Relaxed structures: I4/mmm TiAl3(101) on Pnma GeS(100)

6 cells of TiAl3(101) on 7 of GeS(100), with [10-1] along [012]; the film is strained by +2.0% and +1.8% in the plane and −0.9% along its normal. The learned potential PET-MAD placed the film on the substrate, for up to three pairs of terminations. DFT then relaxed up to 6 Å on each side of the interface, with the rest of the substrate held and the rest of the film rigid, and the same atoms of each slab alone.

The interface (72 Al, 70 Ge, 70 S and 24 Ti atoms), relaxed in r2SCAN+rVV10:
236
Lattice="3.6021 8.8186 0 -10.8062 4.4093 0 0 0 51.84" pbc="T T F"
Ge -4.503 2.646 6.764
Ge -0.901 2.646 6.764
Ge -8.105 7.055 6.764
Ge -4.503 7.055 6.764
Ge -0.901 7.055 6.764
Ge 2.701 7.055 6.764
Ge -4.503 11.464 6.764
S -9.903 4.247 7.075
S -6.301 4.247 7.075
S -2.699 4.247 7.075
S 0.903 4.247 7.075
S -6.301 8.656 7.075
S -2.699 8.656 7.075
S 0.903 8.656 7.075
S -4.499 2.056 9.106
S -0.897 2.056 9.106
S -8.101 6.465 9.106
S -4.499 6.465 9.106
S -0.897 6.465 9.106
S -8.101 10.875 9.106
S -4.499 10.875 9.106
Ge -9.902 4.867 9.407
Ge -6.3 4.867 9.407
Ge -2.698 4.867 9.407
Ge 0.904 4.867 9.407
Ge -6.3 9.276 9.407
Ge -2.698 9.276 9.407
Ge 0.904 9.276 9.407
Ge -8.105 3.83 12.129
Ge -4.503 3.83 12.129
Ge -0.9 3.83 12.129
Ge -8.105 8.239 12.129
Ge -4.503 8.239 12.129
Ge -0.9 8.239 12.129
Ge 2.702 8.239 12.129
S -2.702 2.235 12.424
S 0.9 2.235 12.424
S -6.304 6.644 12.424
S -2.702 6.644 12.424
S 0.9 6.644 12.424
S -6.304 11.054 12.424
S -2.702 11.054 12.424
S -8.105 4.44 14.494
S -4.503 4.44 14.494
S -0.9 4.44 14.494
S -8.105 8.849 14.494
S -4.503 8.849 14.494
S -0.9 8.849 14.494
S 2.702 8.849 14.494
Ge -2.702 1.626 14.79
Ge -9.906 6.035 14.79
Ge -6.304 6.035 14.79
Ge -2.702 6.035 14.79
Ge 0.9 6.035 14.79
Ge -6.304 10.444 14.79
Ge -2.702 10.444 14.79
Ge -4.503 2.784 17.388
Ge -0.9 2.784 17.388
Ge -8.105 7.193 17.388
Ge -4.503 7.193 17.388
Ge -0.9 7.193 17.388
Ge 2.702 7.193 17.388
Ge -4.503 11.602 17.388
S -9.906 4.379 17.684
S -6.304 4.379 17.684
S -2.702 4.379 17.684
S 0.9 4.379 17.684
S -6.304 8.788 17.684
S -2.702 8.788 17.684
S 0.9 8.788 17.684
S -4.503 2.174 19.753
S -0.9 2.174 19.753
S -8.105 6.584 19.753
S -4.503 6.584 19.753
S -0.9 6.584 19.753
S -8.105 10.993 19.753
S -4.503 10.993 19.753
Ge -9.906 4.988 20.049
Ge -6.304 4.988 20.049
Ge -2.702 4.988 20.049
Ge 0.9 4.988 20.049
Ge -6.304 9.398 20.049
Ge -2.702 9.398 20.049
Ge 0.9 9.398 20.049
Ge -8.105 3.83 22.648
Ge -4.503 3.83 22.648
Ge -0.9 3.83 22.648
Ge -8.105 8.239 22.648
Ge -4.503 8.239 22.648
Ge -0.9 8.239 22.648
Ge 2.702 8.239 22.648
S -2.702 2.235 22.943
S 0.9 2.235 22.943
S -6.304 6.644 22.943
S -2.702 6.644 22.943
S 0.9 6.644 22.943
S -6.304 11.054 22.943
S -2.702 11.054 22.943
S -8.105 4.44 25.013
S -4.503 4.44 25.013
S -0.9 4.44 25.013
S -8.105 8.849 25.013
S -4.503 8.849 25.013
S -0.9 8.849 25.013
S 2.702 8.849 25.013
Ge -2.702 1.626 25.308
Ge -9.906 6.035 25.308
Ge -6.304 6.035 25.308
Ge -2.702 6.035 25.308
Ge 0.9 6.035 25.308
Ge -6.304 10.444 25.308
Ge -2.702 10.444 25.308
Ge -0.917 3.012 27.722
Ge -8.346 7.07 27.656
Ge 2.792 6.995 27.817
Ge -0.768 7.231 27.823
S -9.792 4.123 28.028
S 0.914 4.388 28.036
Ge -4.365 11.433 27.957
Ge -4.544 2.751 28.166
Ge -4.583 7.108 28.216
S -6.524 8.473 28.318
S -6.351 4.184 28.502
S -2.787 4.399 28.517
S 1.077 8.613 28.472
S -2.64 8.731 28.501
Ge -9.206 5.662 29.713
Ge -7.397 10.09 29.91
S -0.629 2.022 30.036
S -0.604 6.329 30.071
S -4.247 2.05 30.649
S -5.183 10.393 30.571
S -4.207 6.805 30.687
Ge -2.481 5.154 30.782
Ge -2.581 8.634 30.817
Ge 1.101 9.358 30.798
S -7.292 7.312 31.616
S -7.289 12.345 31.636
Ge -6.749 3.443 31.695
Ge 0.23 4.644 31.936
Al -8.345 5.277 32.127
Al -0.696 7.338 32.258
Al -8.125 10.246 32.342
Al -0.779 2.277 32.402
Al -4.332 3.69 32.409
Al -4.615 8.962 32.385
Ti -1.967 9.962 32.879
Ti -5.612 6.349 33.006
Ti -5.499 11.474 33.05
Ti 1.782 8.475 33.162
Ti -1.909 4.772 33.272
Ti -8.966 7.682 33.295
Al -2.908 7.409 33.949
Al -2.883 2.248 34.022
Al -10.085 5.25 34.113
Al 0.698 6.023 34.136
Al -6.558 8.968 34.124
Al -6.566 3.856 34.163
Al -0.399 8.602 34.842
Al -3.993 4.963 34.916
Al -3.962 10.053 34.869
Al -0.33 3.41 34.986
Al -7.533 6.324 35.004
Al -7.524 11.495 34.977
Al -5.022 2.3 35.737
Al -5.012 7.464 35.742
Al -1.418 0.81 35.776
Al -8.638 3.746 35.809
Al -1.447 6 35.771
Al -8.606 8.912 35.827
Ti -2.475 3.41 36.595
Ti -6.059 4.854 36.64
Ti 1.124 7.106 36.618
Ti -2.477 8.547 36.595
Ti -9.662 6.354 36.653
Ti -6.05 10.017 36.653
Al 0.082 4.526 37.517
Al -3.523 5.987 37.497
Al -7.099 7.451 37.515
Al 0.072 9.653 37.473
Al -3.51 11.104 37.489
Al -7.127 12.588 37.513
Al -0.965 1.943 38.355
Al -4.567 3.413 38.355
Al -8.169 4.882 38.355
Al -0.965 7.087 38.355
Al -4.567 8.557 38.355
Al -8.169 10.026 38.355
Al -2.013 4.512 39.212
Al -5.615 5.982 39.212
Al -9.218 7.452 39.212
Al 1.589 8.187 39.212
Al -2.013 9.656 39.212
Al -5.615 11.126 39.212
Ti -3.064 1.943 40.082
Ti -6.667 3.413 40.082
Ti -10.269 4.883 40.082
Ti 0.538 5.618 40.082
Ti -3.064 7.088 40.082
Ti -6.667 8.557 40.082
Al -0.506 3.065 40.937
Al -4.108 4.535 40.937
Al -7.71 6.005 40.937
Al -0.506 8.209 40.937
Al -4.108 9.679 40.937
Al -7.71 11.149 40.937
Al -1.566 5.618 41.788
Al -5.168 7.088 41.788
Al -8.771 8.557 41.788
Al 2.036 9.292 41.788
Al -1.566 10.762 41.788
Al -5.168 12.232 41.788
Al -2.614 3.052 42.603
Al -6.216 4.521 42.603
Al -9.818 5.991 42.603
Al 0.988 6.726 42.603
Al -2.614 8.196 42.603
Al -6.216 9.666 42.603
Ti -0.052 4.179 43.556
Ti -3.654 5.649 43.556
Ti -7.256 7.119 43.556
Ti -0.052 9.323 43.556
Ti -3.654 10.793 43.556
Ti -7.256 12.263 43.556
Al -1.138 1.522 44.363
Al -4.74 2.992 44.363
Al -8.342 4.462 44.363
Al -1.138 6.666 44.363
Al -4.74 8.136 44.363
Al -8.342 9.606 44.363
Al -2.311 3.796 45.098
Al -5.913 5.266 45.098
Al -9.515 6.735 45.098
Al 1.291 7.47 45.098
Al -2.311 8.94 45.098
Al -5.913 10.41 45.098

The strained slab of I4/mmm TiAl3(101) alone (72 Al and 24 Ti atoms), relaxed in r2SCAN+rVV10:
96
Lattice="3.6021 8.8186 0 -10.8062 4.4093 0 0 0 25.92" pbc="T T F"
Al -0.805 2.384 6.605
Al -4.407 3.853 6.605
Al -8.009 5.323 6.605
Al -0.805 7.528 6.605
Al -4.407 8.998 6.605
Al -8.009 10.467 6.605
Ti -1.897 4.854 7.335
Ti -5.499 6.323 7.335
Ti -9.102 7.793 7.335
Ti 1.705 8.528 7.335
Ti -1.897 9.998 7.335
Ti -5.499 11.468 7.335
Al -2.945 2.288 8.177
Al -6.547 3.758 8.177
Al -10.149 5.228 8.177
Al 0.657 5.963 8.177
Al -2.945 7.433 8.177
Al -6.547 8.902 8.177
Al -0.371 3.446 9.091
Al -3.973 4.916 9.091
Al -7.575 6.386 9.091
Al -0.371 8.59 9.091
Al -3.973 10.06 9.091
Al -7.575 11.53 9.091
Al -1.432 0.847 9.932
Al -5.034 2.317 9.932
Al -8.636 3.787 9.932
Al -1.432 5.992 9.932
Al -5.034 7.461 9.932
Al -8.636 8.931 9.932
Ti -2.482 3.422 10.805
Ti -6.084 4.891 10.805
Ti -9.686 6.361 10.805
Ti 1.12 7.096 10.805
Ti -2.482 8.566 10.805
Ti -6.084 10.036 10.805
Al 0.073 4.532 11.676
Al -3.529 6.002 11.676
Al -7.131 7.471 11.676
Al 0.073 9.676 11.676
Al -3.529 11.146 11.676
Al -7.131 12.616 11.676
Al -0.977 1.964 12.531
Al -4.579 3.434 12.531
Al -8.181 4.903 12.531
Al -0.977 7.108 12.531
Al -4.579 8.578 12.531
Al -8.181 10.047 12.531
Al -2.026 4.533 13.388
Al -5.628 6.003 13.388
Al -9.23 7.473 13.388
Al 1.576 8.208 13.388
Al -2.026 9.677 13.388
Al -5.628 11.147 13.388
Ti -3.077 1.964 14.258
Ti -6.679 3.434 14.258
Ti -10.281 4.904 14.258
Ti 0.525 5.639 14.258
Ti -3.077 7.109 14.258
Ti -6.679 8.578 14.258
Al -0.519 3.086 15.112
Al -4.121 4.556 15.112
Al -7.723 6.026 15.112
Al -0.519 8.23 15.112
Al -4.121 9.7 15.112
Al -7.723 11.17 15.112
Al -1.579 5.639 15.964
Al -5.181 7.109 15.964
Al -8.783 8.579 15.964
Al 2.023 9.313 15.964
Al -1.579 10.783 15.964
Al -5.181 12.253 15.964
Al -2.626 3.073 16.779
Al -6.228 4.543 16.779
Al -9.83 6.012 16.779
Al 0.976 6.747 16.779
Al -2.626 8.217 16.779
Al -6.228 9.687 16.779
Ti -0.064 4.2 17.731
Ti -3.666 5.67 17.731
Ti -7.269 7.14 17.731
Ti -0.064 9.345 17.731
Ti -3.667 10.814 17.731
Ti -7.269 12.284 17.731
Al -1.15 1.543 18.539
Al -4.752 3.013 18.539
Al -8.354 4.483 18.539
Al -1.15 6.687 18.539
Al -4.752 8.157 18.539
Al -8.354 9.627 18.539
Al -2.323 3.817 19.273
Al -5.925 5.287 19.273
Al -9.527 6.756 19.273
Al 1.279 7.491 19.273
Al -2.323 8.961 19.273
Al -5.925 10.431 19.273

The interface (72 Al, 70 Ge, 70 S and 24 Ti atoms), relaxed in r2SCAN+rVV10:
236
Lattice="3.6021 8.8186 0 -10.8062 4.4093 0 0 0 51.84" pbc="T T F"
Ge -4.503 2.646 6.658
Ge -0.901 2.646 6.658
Ge -8.105 7.055 6.658
Ge -4.503 7.055 6.658
Ge -0.901 7.055 6.658
Ge 2.701 7.055 6.658
Ge -4.503 11.464 6.658
S -9.903 4.247 6.968
S -6.301 4.247 6.968
S -2.699 4.247 6.968
S 0.903 4.247 6.968
S -6.301 8.656 6.968
S -2.699 8.656 6.968
S 0.903 8.656 6.968
S -4.499 2.056 8.999
S -0.897 2.056 8.999
S -8.101 6.465 8.999
S -4.499 6.465 8.999
S -0.897 6.465 8.999
S -8.101 10.875 8.999
S -4.499 10.875 8.999
Ge -9.902 4.867 9.301
Ge -6.3 4.867 9.301
Ge -2.698 4.867 9.301
Ge 0.904 4.867 9.301
Ge -6.3 9.276 9.301
Ge -2.698 9.276 9.301
Ge 0.904 9.276 9.301
Ge -8.105 3.83 12.022
Ge -4.503 3.83 12.022
Ge -0.9 3.83 12.022
Ge -8.105 8.239 12.022
Ge -4.503 8.239 12.022
Ge -0.9 8.239 12.022
Ge 2.702 8.239 12.022
S -2.702 2.235 12.318
S 0.9 2.235 12.318
S -6.304 6.644 12.318
S -2.702 6.644 12.318
S 0.9 6.644 12.318
S -6.304 11.054 12.318
S -2.702 11.054 12.318
S -8.105 4.44 14.387
S -4.503 4.44 14.387
S -0.9 4.44 14.387
S -8.105 8.849 14.387
S -4.503 8.849 14.387
S -0.9 8.849 14.387
S 2.702 8.849 14.387
Ge -2.702 1.626 14.683
Ge -9.906 6.035 14.683
Ge -6.304 6.035 14.683
Ge -2.702 6.035 14.683
Ge 0.9 6.035 14.683
Ge -6.304 10.444 14.683
Ge -2.702 10.444 14.683
Ge -4.503 2.784 17.282
Ge -0.9 2.784 17.282
Ge -8.105 7.193 17.282
Ge -4.503 7.193 17.282
Ge -0.9 7.193 17.282
Ge 2.702 7.193 17.282
Ge -4.503 11.602 17.282
S -9.906 4.379 17.577
S -6.304 4.379 17.577
S -2.702 4.379 17.577
S 0.9 4.379 17.577
S -6.304 8.788 17.577
S -2.702 8.788 17.577
S 0.9 8.788 17.577
S -4.503 2.174 19.647
S -0.9 2.174 19.647
S -8.105 6.584 19.647
S -4.503 6.584 19.647
S -0.9 6.584 19.647
S -8.105 10.993 19.647
S -4.503 10.993 19.647
Ge -9.906 4.988 19.942
Ge -6.304 4.988 19.942
Ge -2.702 4.988 19.942
Ge 0.9 4.988 19.942
Ge -6.304 9.398 19.942
Ge -2.702 9.398 19.942
Ge 0.9 9.398 19.942
Ge -8.105 3.83 22.541
Ge -4.503 3.83 22.541
Ge -0.9 3.83 22.541
Ge -8.105 8.239 22.541
Ge -4.503 8.239 22.541
Ge -0.9 8.239 22.541
Ge 2.702 8.239 22.541
S -2.702 2.235 22.836
S 0.9 2.235 22.836
S -6.304 6.644 22.836
S -2.702 6.644 22.836
S 0.9 6.644 22.836
S -6.304 11.054 22.836
S -2.702 11.054 22.836
S -8.105 4.44 24.906
S -4.503 4.44 24.906
S -0.9 4.44 24.906
S -8.105 8.849 24.906
S -4.503 8.849 24.906
S -0.9 8.849 24.906
S 2.702 8.849 24.906
Ge -2.702 1.626 25.201
Ge -9.906 6.035 25.201
Ge -6.304 6.035 25.201
Ge -2.702 6.035 25.201
Ge 0.9 6.035 25.201
Ge -6.304 10.444 25.201
Ge -2.702 10.444 25.201
Ge -4.534 7.453 27.494
Ge -4.486 2.868 27.696
Ge -4.543 11.827 27.661
S -2.592 4.406 27.798
Ge -8.06 7.429 27.83
Ge -0.743 2.826 27.851
S -6.236 4.537 27.993
S 0.883 4.545 28.118
S -2.693 8.741 28.11
S -6.276 8.816 28.24
S -9.892 4.411 28.276
Ge -7.881 11.559 28.352
S 0.998 8.374 29.264
Ge -0.177 6.216 29.711
Ge -2.494 4.727 30.12
S -4.243 2.89 30.18
S -4.264 6.252 30.163
S -4.162 11.336 30.156
S -0.719 2.352 30.343
Ge -2.963 9.339 30.276
Ge -6.079 4.484 30.425
S -8.046 6.474 30.358
S -7.47 10.738 30.76
Ge 1.413 9.615 31.248
Ge -9.137 4.78 31.6
Ge 1.328 5.423 31.597
Ge -5.111 8.503 31.719
Al -1.05 10.176 31.971
S -1.62 7.213 32.088
Al -0.91 3.783 32.29
Al 3.08 8.005 32.319
Al -7.819 7.488 32.36
Al -4.248 6.01 32.47
Al -4.138 11.142 32.483
Al -6.661 4.852 33.229
Al -3.334 3.472 33.33
Al 0.411 7.18 33.31
Al -6.641 10.107 33.282
Al 0.53 1.941 33.449
Al -3.061 8.663 33.38
Ti -2.142 0.887 33.923
Ti 1.436 4.557 33.995
Ti -9.228 3.892 34.105
Ti -2.062 5.933 34.094
Ti -5.671 7.549 34.079
Ti -5.687 2.361 34.234
Al -1.084 3.421 35.011
Al -8.177 6.396 35.001
Al 2.588 7.14 34.97
Al -4.654 4.922 35.051
Al -0.998 8.664 35.066
Al -4.614 10.115 35.069
Al 0.004 6.021 35.813
Al -3.563 7.473 35.842
Al -7.216 8.963 35.83
Al -0.008 0.867 35.864
Al -3.581 2.329 35.891
Al -7.182 3.857 35.888
Al 1.055 3.441 36.696
Al -2.538 4.921 36.734
Al -6.132 6.421 36.734
Al 1.089 8.6 36.716
Al -6.152 11.552 36.723
Al -2.535 10.064 36.761
Ti -1.48 2.351 37.593
Ti -5.096 3.822 37.602
Ti -8.693 5.3 37.598
Ti 2.106 6.027 37.555
Ti -1.477 7.482 37.588
Ti -5.094 8.959 37.577
Al -0.436 4.922 38.452
Al -4.038 6.391 38.452
Al -7.64 7.861 38.452
Al 3.166 8.596 38.452
Al -0.436 10.066 38.452
Al -4.038 11.536 38.452
Al 0.612 2.351 39.311
Al -2.99 3.821 39.311
Al -6.592 5.29 39.311
Al 0.612 7.495 39.311
Al -2.99 8.965 39.311
Al -6.592 10.435 39.311
Al -1.936 1.249 40.168
Al -5.538 2.719 40.168
Al -9.14 4.189 40.168
Al 1.666 4.924 40.168
Al -1.936 6.393 40.168
Al -5.538 7.863 40.168
Ti -0.895 3.8 41.025
Ti -4.497 5.27 41.025
Ti -8.099 6.74 41.025
Ti 2.707 7.475 41.025
Ti -0.895 8.945 41.025
Ti -4.497 10.414 41.025
Al 0.15 1.219 41.898
Al -3.452 2.689 41.898
Al -7.054 4.159 41.898
Al 0.15 6.363 41.898
Al -3.452 7.833 41.898
Al -7.054 9.303 41.898
Al 1.205 3.801 42.707
Al -2.397 5.271 42.707
Al -5.999 6.741 42.707
Al 1.205 8.945 42.707
Al -2.397 10.415 42.707
Al -5.999 11.885 42.707
Al -1.371 2.632 43.655
Al -4.973 4.102 43.655
Al -8.575 5.571 43.655
Al 2.231 6.306 43.655
Al -1.371 7.776 43.655
Al -4.973 9.246 43.655
Ti -0.319 5.212 44.446
Ti -3.921 6.682 44.446
Ti -7.523 8.152 44.446
Ti 3.283 8.887 44.446
Ti -0.319 10.357 44.446
Ti -3.921 11.826 44.446
Al 0.772 2.743 45.21
Al -2.83 4.212 45.21
Al -6.432 5.682 45.21
Al 0.772 7.887 45.21
Al -2.83 9.357 45.21
Al -6.432 10.826 45.21

The strained slab of I4/mmm TiAl3(101) alone (72 Al and 24 Ti atoms), relaxed in r2SCAN+rVV10:
96
Lattice="3.6021 8.8186 0 -10.8062 4.4093 0 0 0 25.92" pbc="T T F"
Al -0.736 4.172 6.625
Al -4.338 5.642 6.625
Al -7.94 7.111 6.625
Al 2.867 7.846 6.625
Al -0.736 9.316 6.625
Al -4.338 10.786 6.625
Al 0.439 1.901 7.341
Al -3.163 3.371 7.341
Al -6.766 4.841 7.341
Al 0.438 7.045 7.341
Al -3.163 8.515 7.341
Al -6.766 9.985 7.341
Ti -2.082 0.875 8.154
Ti -5.684 2.344 8.154
Ti -9.286 3.814 8.154
Ti 1.52 4.549 8.154
Ti -2.082 6.019 8.154
Ti -5.684 7.488 8.154
Al -1.043 3.418 9.111
Al -4.645 4.888 9.111
Al -8.247 6.358 9.111
Al 2.559 7.093 9.111
Al -1.043 8.563 9.111
Al -4.645 10.032 9.111
Al 0.003 0.834 9.922
Al -3.599 2.304 9.922
Al -7.201 3.773 9.922
Al 0.003 5.978 9.922
Al -3.599 7.448 9.922
Al -7.201 8.918 9.922
Al 1.066 3.437 10.788
Al -2.536 4.907 10.788
Al -6.138 6.377 10.788
Al 1.066 8.581 10.788
Al -2.536 10.051 10.788
Al -6.138 11.521 10.788
Ti -1.492 2.319 11.65
Ti -5.094 3.789 11.65
Ti -8.697 5.258 11.65
Ti 2.11 5.993 11.65
Ti -1.492 7.463 11.65
Ti -5.094 8.933 11.65
Al -0.441 4.888 12.52
Al -4.043 6.358 12.52
Al -7.645 7.828 12.52
Al 3.161 8.563 12.52
Al -0.441 10.032 12.52
Al -4.043 11.502 12.52
Al 0.607 2.318 13.379
Al -2.995 3.787 13.379
Al -6.597 5.257 13.379
Al 0.607 7.462 13.379
Al -2.995 8.931 13.379
Al -6.597 10.401 13.379
Al -1.941 1.216 14.235
Al -5.543 2.686 14.235
Al -9.145 4.155 14.235
Al 1.661 4.89 14.235
Al -1.941 6.36 14.235
Al -5.543 7.83 14.235
Ti -0.9 3.767 15.093
Ti -4.502 5.237 15.093
Ti -8.104 6.707 15.093
Ti 2.702 7.441 15.093
Ti -0.9 8.911 15.093
Ti -4.502 10.381 15.093
Al 0.145 1.186 15.966
Al -3.457 2.655 15.966
Al -7.059 4.125 15.966
Al 0.145 6.33 15.966
Al -3.457 7.8 15.966
Al -7.059 9.269 15.966
Al 1.2 3.768 16.775
Al -2.402 5.237 16.775
Al -6.004 6.707 16.775
Al 1.2 8.912 16.775
Al -2.402 10.382 16.775
Al -6.004 11.851 16.775
Al -1.376 2.599 17.723
Al -4.978 4.068 17.723
Al -8.58 5.538 17.723
Al 2.226 6.273 17.723
Al -1.376 7.743 17.723
Al -4.978 9.213 17.723
Ti -0.324 5.179 18.514
Ti -3.926 6.649 18.514
Ti -7.528 8.118 18.514
Ti 3.278 8.853 18.514
Ti -0.324 10.323 18.514
Ti -3.926 11.793 18.514
Al 0.767 2.709 19.278
Al -2.835 4.179 19.278
Al -6.438 5.649 19.278
Al 0.767 7.853 19.278
Al -2.835 9.323 19.278
Al -6.438 10.793 19.278
